Relaxed structures from a DFT study of O on N's site in Si3N4 (P63/m)

They can include metastable forms and reference structures, such as a clean host or a free molecule. Learned potentials proposed many of the starting structures, and made any amorphous part.

A periodic cell (N95OSi72, charge +1), relaxed in HSE06:
168
Lattice="0 -13.1593 0 11.3963 -6.5797 0 -3.7988 6.5797 11.6104" pbc="T T T"
N 8.617 -15.333 0.727
Si 5.389 -14.681 0.725
Si 10.016 -14.311 0.727
N 5.216 -12.953 0.728
N 1.372 -11.189 0.727
N 8.968 -11.19 0.724
Si -0.213 -10.488 0.727
Si 7.389 -10.488 0.716
N -0.001 -8.773 0.731
N 4.818 -8.752 0.724
Si 1.59 -8.099 0.727
Si 9.185 -8.096 0.716
Si 6.216 -7.736 0.716
N 1.405 -6.376 0.727
N 9.004 -6.377 0.724
N 5.167 -4.622 0.728
Si 3.584 -3.908 0.725
N 1.01 -2.165 0.728
N 3.798 -2.193 0.726
Si 2.42 -1.151 0.725
N 7.597 -8.773 0.763
N 10.377 -17.576 2.18
Si 7.81 -15.829 2.177
N 6.223 -15.133 2.177
N 2.395 -13.362 2.177
N 9.98 -13.359 2.18
Si 5.169 -12.01 2.176
Si 2.204 -11.64 2.177
Si 9.81 -11.639 2.168
N 3.798 -10.966 2.18
N 6.574 -10.964 2.18
Si 4.008 -9.256 2.168
N 10.005 -8.564 2.18
N 2.434 -8.544 2.18
N 6.211 -6.792 2.18
Si 1.379 -5.43 2.177
Si 8.972 -5.424 2.168
Si 6.008 -5.052 2.176
N -0.002 -4.386 2.18
N 2.775 -4.404 2.177
N 7.597 -4.387 2.18
Si 0.218 -2.678 2.176
N 8.617 -15.334 3.628
Si 5.39 -14.683 3.628
Si 10.017 -14.312 3.628
N 5.22 -12.953 3.628
N 1.372 -11.189 3.628
N 8.972 -11.158 3.628
Si 7.377 -10.555 3.628
Si -0.213 -10.487 3.628
N -0.001 -8.773 3.627
N 4.844 -8.771 3.628
O 7.597 -8.773 3.628
Si 1.589 -8.099 3.628
Si 9.249 -8.072 3.628
Si 6.164 -7.692 3.628
N 1.404 -6.376 3.628
N 8.974 -6.39 3.628
N 5.166 -4.625 3.628
Si 3.582 -3.907 3.628
N 1.009 -2.162 3.628
N 3.798 -2.193 3.629
Si 2.422 -1.15 3.628
Si 5.169 -12.01 5.08
Si 2.204 -11.64 5.08
N 3.798 -10.966 5.076
N 6.574 -10.964 5.076
Si 4.008 -9.256 5.088
N 2.434 -8.544 5.076
N -1.417 -6.779 5.076
N 6.211 -6.792 5.076
Si 1.379 -5.43 5.08
Si 8.972 -5.424 5.088
Si -1.587 -5.059 5.088
Si 6.008 -5.052 5.08
N -0.002 -4.386 5.076
N 2.775 -4.403 5.078
N 7.597 -4.387 5.076
Si 0.217 -2.678 5.08
Si 7.81 -2.669 5.08
N -1.391 -1.984 5.076
N 6.223 -1.974 5.079
N 2.396 -0.203 5.079
N -1.02 2.163 5.076
N 8.617 -15.333 6.53
N 5.216 -12.953 6.527
N 1.372 -11.189 6.53
N 8.969 -11.189 6.532
Si -0.213 -10.488 6.53
Si 7.39 -10.488 6.54
N -0.001 -8.773 6.522
N 4.818 -8.753 6.532
N 7.597 -8.773 6.493
Si 1.59 -8.1 6.53
Si 9.185 -8.095 6.54
Si -1.38 -7.732 6.53
Si 6.215 -7.736 6.54
N 1.405 -6.376 6.53
N 9.003 -6.377 6.531
N 5.167 -4.622 6.527
Si 3.584 -3.908 6.53
N 1.01 -2.165 6.527
N 3.798 -2.194 6.532
Si 5.39 -1.521 6.53
Si 2.42 -1.151 6.53
Si 5.176 -12.006 7.982
N 3.798 -10.966 7.98
N 6.577 -10.982 7.981
Si 4.008 -9.252 7.987
N 2.425 -8.549 7.981
N -1.408 -6.784 7.981
N 6.194 -6.786 7.981
Si 1.378 -5.428 7.982
Si -1.59 -5.062 7.987
Si 6.007 -5.06 7.982
N -0.001 -4.386 7.98
N 2.777 -4.405 7.981
N 7.596 -4.387 7.98
Si 0.211 -2.673 7.982
Si 7.81 -2.672 7.982
N -1.377 -1.972 7.981
N 6.223 -1.972 7.981
N 2.393 -0.204 7.981
Si -2.42 1.154 7.986
Si 2.207 1.52 7.982
N -1.02 2.173 7.981
Si 7.386 -10.487 9.436
N -0.001 -8.773 9.431
N 4.817 -8.753 9.435
N 7.597 -8.773 9.426
Si 1.589 -8.1 9.433
Si -1.379 -7.732 9.433
Si 6.218 -7.733 9.436
N 1.408 -6.375 9.434
N -2.427 -4.611 9.434
N 5.169 -4.613 9.431
Si 3.586 -3.908 9.43
N 1.017 -2.171 9.431
N 3.798 -2.193 9.443
Si -2.21 -1.519 9.436
Si 5.389 -1.52 9.43
Si 2.419 -1.152 9.43
N -2.392 0.204 9.434
N 5.208 0.204 9.431
N 1.371 1.967 9.434
Si -0.213 2.672 9.433
N -2.782 4.408 9.434
Si 5.177 -12.005 10.88
N 3.798 -10.967 10.887
N 6.578 -10.986 10.886
Si 4.01 -9.251 10.886
N 2.425 -8.55 10.885
N -1.406 -6.783 10.885
N 6.19 -6.784 10.886
Si 1.377 -5.427 10.883
Si -1.592 -5.061 10.886
Si 6.008 -5.062 10.88
N 0 -4.386 10.887
N 2.778 -4.402 10.885
N 7.596 -4.386 10.887
Si 0.209 -2.673 10.88
Si 7.809 -2.673 10.883
N -1.374 -1.969 10.886
N 6.221 -1.973 10.885
N 2.395 -0.205 10.885
Si -2.421 1.152 10.886
Si 2.208 1.52 10.883
N -1.021 2.174 10.885

A periodic cell (N95OSi72, charge -1), relaxed in HSE06:
168
Lattice="0 -13.1593 0 11.3963 -6.5797 0 -3.7988 6.5797 11.6104" pbc="T T T"
N 8.611 -15.323 0.73
Si 5.399 -14.659 0.723
Si 10.017 -14.302 0.732
N 5.226 -12.94 0.72
N 1.358 -11.204 0.72
N 8.961 -11.197 0.72
Si -0.226 -10.499 0.726
Si 7.384 -10.482 0.719
N -0.029 -8.787 0.714
N 4.811 -8.76 0.724
N 7.593 -8.769 0.718
Si 1.572 -8.154 0.706
Si 9.182 -8.088 0.725
Si 6.208 -7.727 0.732
N 1.564 -6.45 0.741
N 8.995 -6.367 0.719
N 5.191 -4.564 0.718
Si 3.597 -3.851 0.742
N 1.011 -2.173 0.734
N 3.805 -2.145 0.715
Si 2.407 -1.14 0.73
N 10.366 -17.578 2.18
Si 7.803 -15.832 2.178
N 6.228 -15.112 2.176
N 2.377 -13.35 2.179
N 9.995 -13.34 2.177
Si 5.183 -11.994 2.172
Si 2.204 -11.621 2.178
Si 9.8 -11.622 2.176
N 3.802 -10.966 2.176
N 6.582 -10.976 2.174
Si 3.989 -9.24 2.177
N 2.337 -8.712 2.178
N 10.021 -8.488 2.179
N 6.248 -6.779 2.178
Si 2.725 -6.114 2.178
Si 8.955 -5.429 2.183
Si 5.982 -5.062 2.179
N 7.585 -4.383 2.18
O -0.169 -4.252 2.177
N 2.788 -4.3 2.179
Si 0.193 -2.662 2.179
N 8.611 -15.323 3.626
Si 5.399 -14.66 3.628
Si 10.017 -14.302 3.623
N 5.226 -12.941 3.624
N 1.357 -11.204 3.636
N 8.961 -11.197 3.633
Si -0.227 -10.499 3.634
Si 7.385 -10.482 3.629
N -0.029 -8.787 3.642
N 4.811 -8.76 3.629
N 7.593 -8.769 3.635
Si 1.572 -8.154 3.649
Si 9.182 -8.087 3.634
Si 6.209 -7.727 3.623
N 1.564 -6.449 3.616
N 8.995 -6.366 3.646
N 5.191 -4.564 3.64
Si 3.597 -3.851 3.617
N 1.011 -2.174 3.623
N 3.806 -2.145 3.642
Si 2.407 -1.14 3.627
Si 1.421 -5.456 4.989
N 0.017 -4.411 5.031
Si 5.184 -12.009 5.079
Si 2.202 -11.639 5.085
N 3.802 -10.984 5.082
N 6.579 -10.983 5.082
Si 4.009 -9.27 5.081
N 2.406 -8.641 5.1
N -1.408 -6.787 5.081
N 6.184 -6.778 5.079
Si 8.971 -5.425 5.099
Si -1.578 -5.063 5.073
Si 6.007 -5.05 5.08
N 2.788 -4.377 5.064
N 7.6 -4.38 5.096
Si 0.217 -2.694 5.071
Si 7.812 -2.667 5.081
N -1.37 -1.977 5.081
N 6.232 -1.957 5.082
N 2.377 -0.204 5.085
N -1.022 2.167 5.094
N 8.618 -15.334 6.536
N 5.212 -12.957 6.531
N 1.366 -11.2 6.54
N 8.978 -11.19 6.525
Si -0.214 -10.488 6.543
Si 7.391 -10.486 6.528
N 0 -8.774 6.541
N 4.819 -8.756 6.529
N 7.599 -8.772 6.53
Si 1.595 -8.103 6.526
Si 9.192 -8.101 6.533
Si -1.375 -7.735 6.532
Si 6.218 -7.731 6.527
N 1.429 -6.376 6.498
N 5.175 -4.605 6.535
Si 3.586 -3.907 6.519
N 1.019 -2.184 6.527
N 3.801 -2.191 6.535
Si 5.391 -1.522 6.533
Si 2.417 -1.157 6.531
N 9.005 -6.377 6.551
Si 5.179 -12.009 7.981
N 3.799 -10.969 7.981
N 6.581 -10.989 7.978
Si 4.011 -9.253 7.982
N 2.428 -8.55 7.984
N -1.409 -6.788 7.983
N 6.189 -6.785 7.981
Si 1.386 -5.434 7.951
Si -1.588 -5.064 7.978
Si 6.01 -5.06 7.984
N 0.003 -4.393 7.968
N 2.785 -4.408 7.975
N 7.602 -4.393 8
Si 0.213 -2.678 7.979
Si 7.814 -2.679 7.988
N -1.37 -1.972 7.981
N 6.229 -1.972 7.984
N 2.387 -0.208 7.984
Si -2.414 1.144 8.017
Si 2.205 1.517 7.987
N -1.019 2.174 7.996
Si 7.387 -10.487 9.43
N 0.002 -8.77 9.434
N 4.821 -8.753 9.432
N 7.598 -8.774 9.425
Si 1.592 -8.097 9.43
Si -1.381 -7.736 9.437
Si 6.223 -7.734 9.433
N 1.413 -6.374 9.417
N -2.43 -4.619 9.425
N 5.179 -4.608 9.437
Si 3.591 -3.908 9.427
N 1.02 -2.179 9.433
N 3.8 -2.193 9.433
Si -2.202 -1.524 9.439
Si 5.393 -1.525 9.436
Si 2.418 -1.154 9.438
N 5.206 0.2 9.431
N 1.373 1.972 9.435
Si -0.215 2.673 9.45
N -2.78 4.397 9.441
N -2.369 0.202 9.47
Si 5.172 -12.005 10.88
N 3.801 -10.96 10.876
N 6.576 -10.992 10.877
Si 4.013 -9.246 10.886
N 2.433 -8.535 10.881
N -1.422 -6.783 10.883
N 6.19 -6.787 10.884
Si 1.386 -5.43 10.872
Si -1.596 -5.059 10.881
Si 6.019 -5.063 10.89
N 0.003 -4.404 10.878
N 2.781 -4.403 10.875
N 7.615 -4.411 10.934
Si 0.211 -2.691 10.883
Si 7.815 -2.695 10.897
N -1.393 -2.062 10.866
N 6.227 -1.978 10.888
N 2.385 -0.199 10.887
Si 2.208 1.529 10.889
N -1.012 2.203 10.906
Si -2.378 1.124 10.978

A periodic cell (N95OSi72, charge +1), relaxed in DD-r2SCAN (24.8% exact exchange):
168
Lattice="0 -13.1054 0 11.3496 -6.5527 0 -3.7832 6.5527 11.5686" pbc="T T T"
N 8.58 -15.272 0.725
Si 5.366 -14.618 0.723
Si 9.974 -14.255 0.725
N 5.195 -12.897 0.726
N 1.369 -11.144 0.725
N 8.934 -11.145 0.722
Si -0.209 -10.446 0.725
Si 7.361 -10.445 0.714
N -0.001 -8.737 0.729
N 4.796 -8.718 0.722
Si 1.583 -8.064 0.725
Si 9.147 -8.06 0.714
Si 6.189 -7.706 0.714
N 1.399 -6.348 0.725
N 8.967 -6.349 0.722
N 5.149 -4.604 0.726
Si 3.572 -3.892 0.723
N 1.004 -2.158 0.727
N 3.782 -2.184 0.724
Si 2.409 -1.148 0.723
N 7.566 -8.737 0.762
N 10.336 -17.503 2.173
Si 7.775 -15.763 2.17
N 6.196 -15.07 2.17
N 2.386 -13.31 2.17
N 9.939 -13.306 2.173
Si 5.149 -11.958 2.168
Si 2.196 -11.595 2.17
Si 9.771 -11.593 2.161
N 3.783 -10.921 2.173
N 6.549 -10.916 2.173
Si 3.99 -9.218 2.161
N 2.422 -8.508 2.173
N 9.961 -8.528 2.173
N 6.187 -6.767 2.174
Si 1.376 -5.406 2.17
Si 8.937 -5.399 2.161
Si 5.984 -5.034 2.168
N -0.001 -4.368 2.173
N 2.766 -4.384 2.17
N 7.566 -4.369 2.173
Si 0.214 -2.666 2.169
N 8.58 -15.272 3.616
Si 5.367 -14.62 3.615
Si 9.974 -14.256 3.616
N 5.198 -12.897 3.615
N 1.369 -11.144 3.616
N 8.937 -11.112 3.615
Si 7.35 -10.51 3.615
Si -0.209 -10.445 3.616
N -0.001 -8.737 3.615
N 4.823 -8.737 3.615
O 7.566 -8.737 3.615
Si 1.582 -8.064 3.616
Si 9.209 -8.037 3.615
Si 6.138 -7.663 3.615
N 8.937 -6.362 3.615
N 1.399 -6.348 3.616
N 5.147 -4.607 3.615
Si 3.571 -3.892 3.615
N 1.002 -2.155 3.615
N 3.782 -2.184 3.616
Si 2.41 -1.147 3.615
Si 5.15 -11.958 5.062
Si 2.196 -11.595 5.062
N 3.783 -10.921 5.059
N 6.549 -10.916 5.057
Si 3.99 -9.218 5.07
N 2.422 -8.508 5.058
N -1.41 -6.754 5.058
N 6.187 -6.767 5.057
Si 1.376 -5.406 5.062
Si 8.937 -5.399 5.07
Si -1.579 -5.041 5.07
Si 5.984 -5.034 5.062
N -0.001 -4.368 5.059
N 2.766 -4.384 5.061
N 7.566 -4.369 5.059
Si 0.214 -2.666 5.062
Si 7.776 -2.658 5.062
N -1.388 -1.975 5.057
N 6.196 -1.965 5.061
N 2.386 -0.204 5.061
N -1.013 2.156 5.058
N 8.579 -15.272 6.507
N 5.195 -12.897 6.504
N 1.368 -11.145 6.507
N 8.934 -11.144 6.508
Si -0.21 -10.445 6.507
Si 7.362 -10.445 6.517
N -0.001 -8.737 6.499
N 4.797 -8.718 6.508
N 7.566 -8.737 6.469
Si 1.583 -8.064 6.507
Si 9.147 -8.06 6.517
Si -1.376 -7.702 6.507
Si 6.188 -7.707 6.517
N 1.4 -6.348 6.507
N 8.966 -6.348 6.508
N 5.148 -4.604 6.504
Si 3.572 -3.892 6.507
N 1.004 -2.157 6.504
N 3.782 -2.184 6.509
Si 5.367 -1.512 6.507
Si 2.409 -1.148 6.507
Si 5.157 -11.955 7.954
N 3.783 -10.921 7.951
N 6.552 -10.935 7.953
Si 3.989 -9.214 7.958
N 2.414 -8.513 7.953
N -1.402 -6.758 7.953
N 6.169 -6.76 7.953
Si 1.374 -5.404 7.954
Si -1.582 -5.044 7.958
Si 5.983 -5.042 7.954
N -0.001 -4.368 7.951
N 2.768 -4.385 7.953
N 7.565 -4.369 7.951
Si 0.207 -2.661 7.954
Si 7.775 -2.661 7.954
N -1.374 -1.963 7.953
N 6.196 -1.963 7.953
N 2.384 -0.205 7.953
Si -2.408 1.152 7.958
Si 2.199 1.511 7.954
N -1.013 2.165 7.953
Si 7.358 -10.445 9.402
N -0.001 -8.737 9.398
N 4.795 -8.718 9.401
N 7.566 -8.737 9.392
Si 1.582 -8.064 9.4
Si -1.375 -7.703 9.4
Si 6.19 -7.704 9.403
N 1.402 -6.347 9.401
N -2.415 -4.593 9.401
N 5.15 -4.595 9.398
Si 3.574 -3.892 9.397
N 1.011 -2.163 9.398
N 3.782 -2.184 9.409
Si -2.201 -1.51 9.402
Si 5.366 -1.511 9.397
Si 2.408 -1.15 9.397
N -2.383 0.205 9.401
N 5.187 0.205 9.398
N 1.368 1.958 9.401
Si -0.209 2.661 9.4
N -2.772 4.389 9.401
Si 5.158 -11.954 10.842
N 3.783 -10.922 10.848
N 6.553 -10.94 10.847
Si 3.991 -9.213 10.847
N 2.413 -8.514 10.846
N -1.4 -6.758 10.847
N 6.165 -6.759 10.847
Si 1.374 -5.403 10.844
Si -1.584 -5.042 10.847
Si 5.984 -5.043 10.842
N 0 -4.368 10.848
N 2.769 -4.382 10.847
N 7.565 -4.368 10.848
Si 0.206 -2.661 10.842
Si 7.774 -2.661 10.845
N -1.37 -1.96 10.847
N 6.193 -1.964 10.847
N 2.386 -0.207 10.847
Si -2.409 1.15 10.847
Si 2.2 1.511 10.845
N -1.015 2.167 10.846

A periodic cell (N95OSi72, charge -1), relaxed in DD-r2SCAN (24.8% exact exchange):
168
Lattice="0 -13.1054 0 11.3496 -6.5527 0 -3.7832 6.5527 11.5686" pbc="T T T"
N 8.573 -15.261 0.726
Si 5.375 -14.595 0.72
Si 9.973 -14.245 0.728
N 5.203 -12.884 0.717
N 1.354 -11.159 0.717
N 8.926 -11.152 0.718
Si -0.223 -10.457 0.723
Si 7.356 -10.439 0.717
N -0.03 -8.752 0.711
N 4.789 -8.726 0.722
N 7.561 -8.733 0.716
Si 1.563 -8.119 0.705
Si 9.143 -8.052 0.723
Si 6.18 -7.697 0.73
N 1.549 -6.42 0.74
N 8.957 -6.338 0.717
N 5.171 -4.543 0.716
Si 3.584 -3.833 0.738
N 1.004 -2.165 0.731
N 3.789 -2.135 0.713
Si 2.395 -1.137 0.727
N 10.325 -17.505 2.172
Si 7.768 -15.765 2.17
N 6.2 -15.047 2.168
N 2.367 -13.298 2.171
N 9.954 -13.288 2.169
Si 5.162 -11.943 2.164
Si 2.195 -11.577 2.17
Si 9.762 -11.578 2.168
N 3.785 -10.922 2.168
N 6.557 -10.929 2.166
Si 3.969 -9.203 2.169
N 2.325 -8.674 2.17
N 9.979 -8.454 2.172
N 6.222 -6.752 2.17
Si 2.699 -6.079 2.17
Si 8.92 -5.404 2.175
Si 5.959 -5.042 2.171
N 7.555 -4.363 2.172
N 2.777 -4.278 2.171
O -0.17 -4.234 2.169
Si 0.191 -2.651 2.171
N 8.573 -15.261 3.613
Si 5.376 -14.596 3.615
Si 9.973 -14.245 3.61
N 5.204 -12.885 3.611
N 1.353 -11.159 3.623
N 8.926 -11.152 3.618
Si -0.224 -10.457 3.621
Si 7.357 -10.439 3.615
N -0.03 -8.752 3.629
N 4.79 -8.726 3.615
N 7.561 -8.732 3.621
Si 1.562 -8.119 3.635
Si 9.143 -8.051 3.62
Si 6.18 -7.696 3.609
N 1.549 -6.42 3.601
N 8.957 -6.337 3.633
N 5.172 -4.543 3.626
Si 3.585 -3.834 3.604
N 1.004 -2.166 3.61
N 3.79 -2.135 3.629
Si 2.395 -1.137 3.614
Si 1.414 -5.429 4.97
N 0.015 -4.391 5.013
N 2.779 -4.359 5.045
Si 5.164 -11.957 5.061
Si 2.193 -11.593 5.067
N 3.785 -10.937 5.063
N 6.554 -10.936 5.063
Si 3.989 -9.23 5.061
N 2.394 -8.6 5.08
N -1.403 -6.761 5.063
N 6.157 -6.752 5.06
Si 8.935 -5.401 5.081
Si -1.572 -5.045 5.054
Si 5.982 -5.031 5.06
N 7.568 -4.362 5.078
Si 0.212 -2.681 5.053
Si 7.777 -2.655 5.062
N -1.368 -1.966 5.063
N 6.203 -1.947 5.063
N 2.367 -0.205 5.067
N -1.017 2.16 5.076
N 8.58 -15.272 6.512
N 5.189 -12.901 6.508
N 1.362 -11.154 6.516
N 8.942 -11.144 6.501
Si -0.211 -10.445 6.52
Si 7.363 -10.443 6.504
N -0.001 -8.738 6.517
N 4.796 -8.721 6.505
N 7.567 -8.735 6.506
Si 1.587 -8.066 6.502
Si 9.153 -8.064 6.51
Si -1.372 -7.705 6.508
Si 6.19 -7.701 6.503
N 1.421 -6.346 6.474
N 8.967 -6.348 6.527
N 5.155 -4.587 6.512
Si 3.573 -3.891 6.495
N 1.012 -2.176 6.503
N 3.785 -2.181 6.511
Si 5.367 -1.512 6.509
Si 2.404 -1.154 6.508
N 6.555 -10.942 7.949
Si 1.381 -5.409 7.922
Si -1.582 -5.045 7.949
N 0.002 -4.374 7.939
N 2.775 -4.388 7.946
Si 5.158 -11.956 7.952
N 3.782 -10.923 7.953
Si 3.99 -9.214 7.952
N 2.415 -8.513 7.954
N -1.405 -6.762 7.954
N 6.162 -6.759 7.952
Si 5.985 -5.041 7.955
N 7.569 -4.374 7.971
Si 0.208 -2.666 7.951
Si 7.778 -2.667 7.959
N -1.367 -1.962 7.953
N 6.201 -1.962 7.955
N 2.377 -0.209 7.956
Si -2.403 1.142 7.988
Si 2.196 1.509 7.958
N -1.014 2.167 7.967
Si 7.359 -10.444 9.396
N 0.001 -8.733 9.4
N 4.798 -8.718 9.397
N 7.566 -8.737 9.391
Si 1.583 -8.06 9.395
Si -1.378 -7.706 9.403
Si 6.194 -7.703 9.399
N 1.405 -6.345 9.382
N -2.418 -4.6 9.391
N 5.159 -4.59 9.403
Si 3.578 -3.892 9.393
N 1.012 -2.171 9.399
N 3.783 -2.183 9.399
Si -2.195 -1.514 9.406
Si 5.369 -1.515 9.402
Si 2.405 -1.15 9.405
N -2.362 0.205 9.436
N 5.183 0.203 9.397
N 1.369 1.964 9.402
Si -0.212 2.662 9.416
N -2.772 4.379 9.407
Si 5.152 -11.953 10.841
N 3.784 -10.914 10.837
N 6.55 -10.946 10.837
Si 3.993 -9.207 10.846
N 2.42 -8.498 10.842
N -1.417 -6.757 10.843
N 6.164 -6.761 10.844
Si 1.381 -5.404 10.832
Si -1.589 -5.041 10.842
N 0.002 -4.385 10.839
N 2.771 -4.383 10.836
Si 0.206 -2.678 10.844
N -1.389 -2.048 10.828
N 6.199 -1.968 10.849
N 2.374 -0.2 10.848
Si 5.994 -5.044 10.851
N 7.582 -4.391 10.895
Si 7.779 -2.682 10.858
Si -2.369 1.123 10.94
Si 2.198 1.521 10.851
N -1.006 2.194 10.867

A periodic cell (N95OSi72, charge +1), relaxed in r2SCAN:
168
Lattice="0 -13.173 0 11.4081 -6.5865 0 -3.8027 6.5865 11.6245" pbc="T T T"
N 8.624 -15.35 0.728
Si 5.394 -14.693 0.726
Si 10.025 -14.328 0.728
N 5.221 -12.964 0.73
N 1.375 -11.202 0.728
N 8.98 -11.203 0.726
Si -0.21 -10.499 0.728
Si 7.4 -10.499 0.717
N -0.001 -8.782 0.732
N 4.821 -8.762 0.726
Si 1.591 -8.105 0.728
Si 9.194 -8.101 0.717
Si 6.22 -7.746 0.717
N 1.407 -6.381 0.728
N 9.013 -6.381 0.726
N 5.175 -4.627 0.73
Si 3.591 -3.912 0.726
N 1.01 -2.169 0.73
N 3.802 -2.196 0.728
Si 2.421 -1.154 0.726
N 7.605 -8.782 0.765
N 10.389 -17.592 2.183
Si 7.816 -15.844 2.18
N 6.228 -15.148 2.18
N 2.398 -13.378 2.181
N 9.991 -13.375 2.183
Si 5.175 -12.021 2.179
Si 2.207 -11.655 2.18
Si 9.821 -11.654 2.171
N 3.802 -10.977 2.183
N 6.583 -10.975 2.183
Si 4.009 -9.266 2.171
N 2.434 -8.552 2.183
N 10.015 -8.571 2.183
N 6.217 -6.801 2.183
Si 1.383 -5.434 2.18
Si 8.983 -5.427 2.171
Si 6.015 -5.059 2.179
N -0.001 -4.391 2.183
N 2.78 -4.407 2.18
N 7.605 -4.391 2.183
Si 0.216 -2.68 2.179
N 8.624 -15.35 3.633
Si 5.395 -14.695 3.633
Si 10.026 -14.329 3.633
N 5.224 -12.964 3.633
N 1.375 -11.201 3.633
N 8.983 -11.171 3.633
Si 7.387 -10.568 3.633
Si -0.21 -10.498 3.633
N -0.001 -8.782 3.632
N 4.847 -8.781 3.633
O 7.605 -8.782 3.633
Si 1.59 -8.105 3.633
Si 9.26 -8.077 3.633
Si 6.166 -7.701 3.633
N 1.407 -6.381 3.633
N 8.984 -6.394 3.633
N 5.173 -4.629 3.633
Si 3.589 -3.912 3.633
N 1.009 -2.166 3.633
N 3.802 -2.196 3.634
Si 2.423 -1.153 3.633
Si 5.175 -12.02 5.086
Si 2.207 -11.655 5.087
N 3.802 -10.977 5.083
N 6.583 -10.975 5.082
Si 4.009 -9.266 5.095
N 2.434 -8.552 5.083
N -1.417 -6.788 5.083
N 6.217 -6.801 5.082
Si 1.383 -5.434 5.087
Si 8.983 -5.427 5.095
Si -1.587 -5.067 5.095
Si 6.015 -5.059 5.086
N -0.001 -4.391 5.083
N 2.78 -4.407 5.085
N 7.605 -4.391 5.083
Si 0.216 -2.68 5.086
Si 7.816 -2.671 5.087
N -1.393 -1.984 5.082
N 6.228 -1.975 5.085
N 2.398 -0.205 5.085
N -1.019 2.167 5.083
N 8.624 -15.35 6.539
N 5.222 -12.964 6.536
N 1.375 -11.202 6.539
N 8.98 -11.202 6.54
Si -0.211 -10.499 6.539
Si 7.4 -10.499 6.548
N -0.001 -8.782 6.531
N 4.821 -8.763 6.54
N 7.605 -8.782 6.501
Si 1.591 -8.105 6.539
Si 9.194 -8.101 6.548
Si -1.383 -7.742 6.539
Si 6.22 -7.746 6.548
N 1.407 -6.381 6.539
N 9.013 -6.381 6.54
N 5.174 -4.627 6.536
Si 3.591 -3.912 6.539
N 1.01 -2.168 6.536
N 3.802 -2.196 6.541
Si 5.394 -1.52 6.539
Si 2.421 -1.154 6.539
Si 5.184 -12.016 7.992
N 3.802 -10.978 7.99
N 6.586 -10.993 7.991
Si 4.009 -9.261 7.997
N 2.426 -8.557 7.991
N -1.41 -6.793 7.991
N 6.2 -6.795 7.991
Si 1.381 -5.432 7.993
Si -1.591 -5.07 7.997
Si 6.014 -5.068 7.992
N -0.001 -4.391 7.99
N 2.782 -4.408 7.991
N 7.604 -4.391 7.99
Si 0.208 -2.675 7.992
Si 7.815 -2.674 7.993
N -1.38 -1.973 7.991
N 6.228 -1.973 7.991
N 2.396 -0.206 7.991
Si -2.421 1.158 7.997
Si 2.21 1.519 7.993
N -1.019 2.176 7.991
Si 7.396 -10.499 9.448
N -0.001 -8.782 9.443
N 4.82 -8.762 9.446
N 7.605 -8.782 9.437
Si 1.59 -8.106 9.445
Si -1.382 -7.742 9.445
Si 6.222 -7.743 9.448
N 1.41 -6.38 9.446
N -2.428 -4.617 9.446
N 5.176 -4.619 9.443
Si 3.592 -3.912 9.442
N 1.016 -2.174 9.443
Si -2.213 -1.518 9.448
Si 5.393 -1.519 9.442
Si 2.42 -1.156 9.443
N -2.394 0.206 9.446
N 5.214 0.206 9.443
N 1.374 1.968 9.446
Si -0.21 2.675 9.445
N -2.787 4.412 9.446
N 3.802 -2.196 9.455
Si 5.184 -12.015 10.894
N 3.802 -10.978 10.901
N 6.587 -10.996 10.899
Si 4.011 -9.26 10.899
N 2.426 -8.558 10.899
N -1.408 -6.793 10.899
N 6.196 -6.793 10.899
Si 1.381 -5.431 10.897
Si -1.592 -5.068 10.899
Si 6.015 -5.069 10.894
N 0 -4.391 10.901
N 2.783 -4.406 10.899
N 7.604 -4.391 10.901
Si 0.207 -2.675 10.894
Si 7.814 -2.675 10.897
N -1.377 -1.97 10.899
N 6.226 -1.973 10.899
N 2.398 -0.208 10.899
Si -2.421 1.156 10.899
Si 2.211 1.519 10.897
N -1.02 2.177 10.899
